Relaxed structures from a DFT study of SiOC(CH3)(CHC(CH3)(O)) adsorbed on Ru(10-11)

They can include metastable forms and reference structures, such as a clean host or a free molecule. Learned potentials proposed many of the starting structures, and made any amorphous part.

A slab (C5H7O2Ru56Si), relaxed in rev-vdW-DF2 with the first 28 atoms held:
71
Lattice="9.7555 0 0 -4.8777 9.4871 0 0 0 25" pbc="T T F"
Ru 3.493 0 6
Ru 8.371 1.355 6
Ru 3.493 2.711 6
Ru -1.385 4.066 6
Ru 3.493 5.421 6
Ru -1.385 6.777 6
Ru 3.493 8.132 6
Ru 0.866 0 6.343
Ru 5.743 1.355 6.343
Ru 0.866 2.711 6.343
Ru 5.744 4.066 6.343
Ru 0.866 5.421 6.343
Ru 5.744 6.777 6.343
Ru 0.866 8.132 6.343
Ru 7.241 0 8.058
Ru 2.363 1.355 8.058
Ru 7.241 2.711 8.058
Ru 2.363 4.066 8.058
Ru -2.515 5.421 8.058
Ru 2.363 6.777 8.058
Ru -2.515 8.132 8.058
Ru 4.614 0 8.401
Ru -0.264 1.355 8.401
Ru 4.614 2.711 8.401
Ru -0.264 4.066 8.401
Ru 4.614 5.421 8.401
Ru -0.264 6.777 8.401
Ru 4.614 8.132 8.401
Ru 6.097 1.342 10.118
Ru 1.248 2.734 10.129
Ru 6.091 4.069 10.148
Ru 6.107 6.768 10.113
Ru 1.197 8.148 10.137
Ru 1.236 0.01 10.185
Ru 1.21 5.429 10.152
Ru 8.363 0.013 10.492
Ru 3.477 1.341 10.456
Ru 8.346 2.711 10.494
Ru 3.463 4.085 10.467
Ru -1.387 5.398 10.501
Ru 3.454 6.788 10.487
Ru -1.423 8.134 10.498
Ru 4.998 0.004 12.149
Ru 5.02 2.696 12.118
Ru 4.985 5.407 12.133
Ru 5.015 8.088 12.133
Ru 0.122 1.424 12.151
Ru 0.116 4.06 12.193
Ru 0.107 6.801 12.153
Ru 7.189 4.072 12.416
Ru 2.348 5.455 12.415
Ru -2.552 6.749 12.416
Ru 7.183 1.377 12.495
Ru 2.452 2.744 12.47
Ru 2.324 8.091 12.52
Ru -2.536 9.475 12.583
Si 3.912 9.462 13.746
O 0.202 2.728 13.921
C 1.514 2.719 14.364
C 2.19 1.43 14.521
C 1.555 0.122 14.647
H 1.514 4.801 14.936
O 0.17 0.086 14.991
H 3.18 1.506 14.98
H -2.979 7.564 15.234
C 1.845 3.825 15.335
H -1.509 8.587 15.272
H 2.923 3.868 15.538
C -2.59 8.57 15.465
H 1.31 3.653 16.287
H -2.768 8.76 16.54

A slab (C5H7O2Ru56Si), relaxed in rev-vdW-DF2 with the first 28 atoms held:
71
Lattice="9.7555 0 0 -4.8777 9.4871 0 0 0 25" pbc="T T F"
Ru 3.493 0 6
Ru 8.371 1.355 6
Ru 3.493 2.711 6
Ru -1.385 4.066 6
Ru 3.493 5.421 6
Ru -1.385 6.777 6
Ru 3.493 8.132 6
Ru 0.866 0 6.343
Ru 5.743 1.355 6.343
Ru 0.866 2.711 6.343
Ru 5.744 4.066 6.343
Ru 0.866 5.421 6.343
Ru 5.744 6.777 6.343
Ru 0.866 8.132 6.343
Ru 7.241 0 8.058
Ru 2.363 1.355 8.058
Ru 7.241 2.711 8.058
Ru 2.363 4.066 8.058
Ru -2.515 5.421 8.058
Ru 2.363 6.777 8.058
Ru -2.515 8.132 8.058
Ru 4.614 0 8.401
Ru -0.264 1.355 8.401
Ru 4.614 2.711 8.401
Ru -0.264 4.066 8.401
Ru 4.614 5.421 8.401
Ru -0.264 6.777 8.401
Ru 4.614 8.132 8.401
Ru 1.219 0.008 10.146
Ru 6.118 1.347 10.111
Ru 1.207 2.731 10.14
Ru 1.215 5.426 10.143
Ru 6.115 6.791 10.091
Ru 6.122 4.071 10.164
Ru 1.211 8.123 10.156
Ru 3.469 1.371 10.479
Ru 8.342 2.719 10.493
Ru 3.481 4.067 10.484
Ru -1.405 5.431 10.489
Ru 3.461 6.771 10.48
Ru -1.404 8.131 10.496
Ru 3.467 9.479 10.482
Ru 5.005 0.002 12.132
Ru 0.119 1.362 12.139
Ru 5.033 2.688 12.118
Ru 0.154 4.045 12.138
Ru 5.039 5.441 12.114
Ru 5.028 8.147 12.129
Ru 0.128 6.756 12.229
Ru 2.336 0.032 12.417
Ru 7.22 1.327 12.415
Ru 2.345 8.141 12.421
Ru 2.349 2.668 12.498
Ru 2.375 5.466 12.503
Ru -2.545 6.87 12.469
Ru 7.288 4.047 12.664
Si 3.935 4.048 13.748
O -1.146 6.372 13.943
C -1.415 5.053 14.347
H 0.677 4.669 14.739
C 6.935 4.905 14.712
H 6.347 5.832 14.699
C 6.203 3.76 15.055
H 6.065 1.633 15.189
O 4.846 3.927 15.207
C -0.304 4.491 15.207
H 7.739 2.252 15.343
H -0.403 3.414 15.38
C 6.688 2.45 15.584
H -0.315 5.014 16.18
H 6.567 2.452 16.683

A slab (C5H7O2Ru56Si), relaxed in rev-vdW-DF2 with the first 28 atoms held:
71
Lattice="9.7555 0 0 -4.8777 9.4871 0 0 0 25" pbc="T T F"
Ru 3.493 0 6
Ru 8.371 1.355 6
Ru 3.493 2.711 6
Ru -1.385 4.066 6
Ru 3.493 5.421 6
Ru -1.385 6.777 6
Ru 3.493 8.132 6
Ru 0.866 0 6.343
Ru 5.743 1.355 6.343
Ru 0.866 2.711 6.343
Ru 5.744 4.066 6.343
Ru 0.866 5.421 6.343
Ru 5.744 6.777 6.343
Ru 0.866 8.132 6.343
Ru 7.241 0 8.058
Ru 2.363 1.355 8.058
Ru 7.241 2.711 8.058
Ru 2.363 4.066 8.058
Ru -2.515 5.421 8.058
Ru 2.363 6.777 8.058
Ru -2.515 8.132 8.058
Ru 4.614 0 8.401
Ru -0.264 1.355 8.401
Ru 4.614 2.711 8.401
Ru -0.264 4.066 8.401
Ru 4.614 5.421 8.401
Ru -0.264 6.777 8.401
Ru 4.614 8.132 8.401
Ru 1.216 0.017 10.131
Ru 1.219 2.708 10.128
Ru 6.111 4.081 10.125
Ru 6.095 6.788 10.15
Ru 1.233 8.129 10.119
Ru 6.115 1.363 10.179
Ru 1.215 5.424 10.152
Ru 8.341 0.012 10.492
Ru 3.486 1.361 10.498
Ru 8.344 2.716 10.488
Ru 3.469 4.058 10.493
Ru -1.406 5.437 10.479
Ru 3.477 6.771 10.478
Ru -1.407 8.151 10.49
Ru 0.14 1.363 12.143
Ru 0.125 4.067 12.142
Ru 5.001 5.443 12.14
Ru 0.12 6.765 12.141
Ru 5.001 8.142 12.139
Ru 5.034 2.739 12.162
Ru 0.152 9.465 12.164
Ru 7.217 4.104 12.418
Ru 2.337 5.432 12.426
Ru -2.542 6.776 12.427
Ru 2.339 8.102 12.409
Ru 7.3 1.352 12.527
Ru 2.317 2.768 12.491
Ru -2.56 9.441 12.493
Si 3.855 1.359 13.747
O 6.814 1.331 14.557
H 3.35 8.385 14.922
H 9.1 0.378 15.327
O 4.041 1.382 15.434
C 6.967 0.51 15.512
C 3.373 9.238 15.636
C 4.601 0.658 16.399
C 5.918 0.261 16.454
H 3.526 8.829 16.643
H -2.045 9.15 17.038
H 1.306 9.131 17.311
C 3.628 0.291 17.474
H 3.14 1.2 17.856
H -0.774 9.24 18.301

A slab (C5H7O2Ru56Si), relaxed in rev-vdW-DF2 with the first 28 atoms held:
71
Lattice="9.7555 0 0 -4.8777 9.4871 0 0 0 25" pbc="T T F"
Ru 3.493 0 6
Ru 8.371 1.355 6
Ru 3.493 2.711 6
Ru -1.385 4.066 6
Ru 3.493 5.421 6
Ru -1.385 6.777 6
Ru 3.493 8.132 6
Ru 0.866 0 6.343
Ru 5.743 1.355 6.343
Ru 0.866 2.711 6.343
Ru 5.744 4.066 6.343
Ru 0.866 5.421 6.343
Ru 5.744 6.777 6.343
Ru 0.866 8.132 6.343
Ru 7.241 0 8.058
Ru 2.363 1.355 8.058
Ru 7.241 2.711 8.058
Ru 2.363 4.066 8.058
Ru -2.515 5.421 8.058
Ru 2.363 6.777 8.058
Ru -2.515 8.132 8.058
Ru 4.614 0 8.401
Ru -0.264 1.355 8.401
Ru 4.614 2.711 8.401
Ru -0.264 4.066 8.401
Ru 4.614 5.421 8.401
Ru -0.264 6.777 8.401
Ru 4.614 8.132 8.401
Ru 6.095 1.349 10.12
Ru 1.239 2.723 10.135
Ru 6.094 4.062 10.145
Ru 1.213 5.435 10.143
Ru 6.109 6.768 10.112
Ru 1.211 8.151 10.117
Ru 1.237 0.005 10.182
Ru 8.383 0.027 10.525
Ru 3.462 1.359 10.479
Ru 8.369 2.682 10.51
Ru 3.461 4.087 10.472
Ru -1.41 5.417 10.475
Ru 3.464 6.792 10.484
Ru -1.409 8.128 10.475
Ru 5.014 0.008 12.133
Ru 5.008 2.718 12.112
Ru 0.105 4.122 12.124
Ru 4.999 5.402 12.131
Ru 0.108 6.796 12.137
Ru 5.015 8.081 12.138
Ru 0.197 1.384 12.267
Ru 2.369 2.762 12.448
Ru 7.208 4.071 12.419
Ru 2.331 5.438 12.416
Ru -2.541 6.737 12.406
Ru 7.181 1.42 12.499
Ru 2.295 8.066 12.486
Ru -2.452 9.407 12.583
Si 3.779 9.459 13.707
O 1.252 2.041 14.102
C 2.292 1.194 14.427
H 3.676 2.846 14.785
C -2.847 9.302 14.854
H 4.307 1.239 15.221
C 3.406 1.868 15.213
H -1.946 8.775 15.183
C -4.025 8.731 15.339
O 4.523 9.299 15.258
H 5.08 6.721 15.493
C 5.736 7.418 16.043
H -3.014 6.987 16.117
H 3.065 2.026 16.252
H 5.304 7.538 17.05

A slab (C5H7O2Ru56Si), relaxed in rev-vdW-DF2 with the first 28 atoms held:
71
Lattice="9.7555 0 0 -4.8777 9.4871 0 0 0 25" pbc="T T F"
Ru 3.493 0 6
Ru 8.371 1.355 6
Ru 3.493 2.711 6
Ru -1.385 4.066 6
Ru 3.493 5.421 6
Ru -1.385 6.777 6
Ru 3.493 8.132 6
Ru 0.866 0 6.343
Ru 5.743 1.355 6.343
Ru 0.866 2.711 6.343
Ru 5.744 4.066 6.343
Ru 0.866 5.421 6.343
Ru 5.744 6.777 6.343
Ru 0.866 8.132 6.343
Ru 7.241 0 8.058
Ru 2.363 1.355 8.058
Ru 7.241 2.711 8.058
Ru 2.363 4.066 8.058
Ru -2.515 5.421 8.058
Ru 2.363 6.777 8.058
Ru -2.515 8.132 8.058
Ru 4.614 0 8.401
Ru -0.264 1.355 8.401
Ru 4.614 2.711 8.401
Ru -0.264 4.066 8.401
Ru 4.614 5.421 8.401
Ru -0.264 6.777 8.401
Ru 4.614 8.132 8.401
Ru 1.213 0.024 10.144
Ru 1.225 2.704 10.14
Ru 6.126 4.08 10.112
Ru 1.223 5.421 10.149
Ru 6.093 6.785 10.149
Ru 1.242 8.121 10.108
Ru 6.116 1.363 10.152
Ru 8.345 0.02 10.501
Ru 3.486 1.36 10.488
Ru 8.347 2.727 10.497
Ru 3.475 4.062 10.482
Ru -1.409 5.429 10.491
Ru 3.48 6.781 10.486
Ru -1.417 8.142 10.48
Ru 5.05 2.736 12.121
Ru 0.163 4.064 12.139
Ru 5.014 5.439 12.129
Ru 0.125 6.76 12.127
Ru 5.015 8.155 12.148
Ru 0.135 9.454 12.107
Ru 0.147 1.373 12.166
Ru 2.35 5.433 12.421
Ru -2.537 6.792 12.417
Ru 2.35 8.09 12.412
Ru 2.362 2.75 12.521
Ru 7.256 4.095 12.477
Ru -2.53 9.464 12.522
Ru 7.246 1.286 12.651
Si 3.995 1.368 13.765
O 7.262 4.09 14.583
C 6.417 0.87 14.687
C 7.598 1.719 14.73
H 0.811 8.326 14.926
H 2.606 8.472 14.911
O 5.158 1.441 15.03
H 8.484 1.196 15.121
C 1.66 8.952 15.234
C 7.483 3.08 15.281
H 1.671 8.988 16.34
C 7.617 3.249 16.761
H -2.173 4.309 17.038
H -1.197 2.795 17.111
H 6.794 2.705 17.254
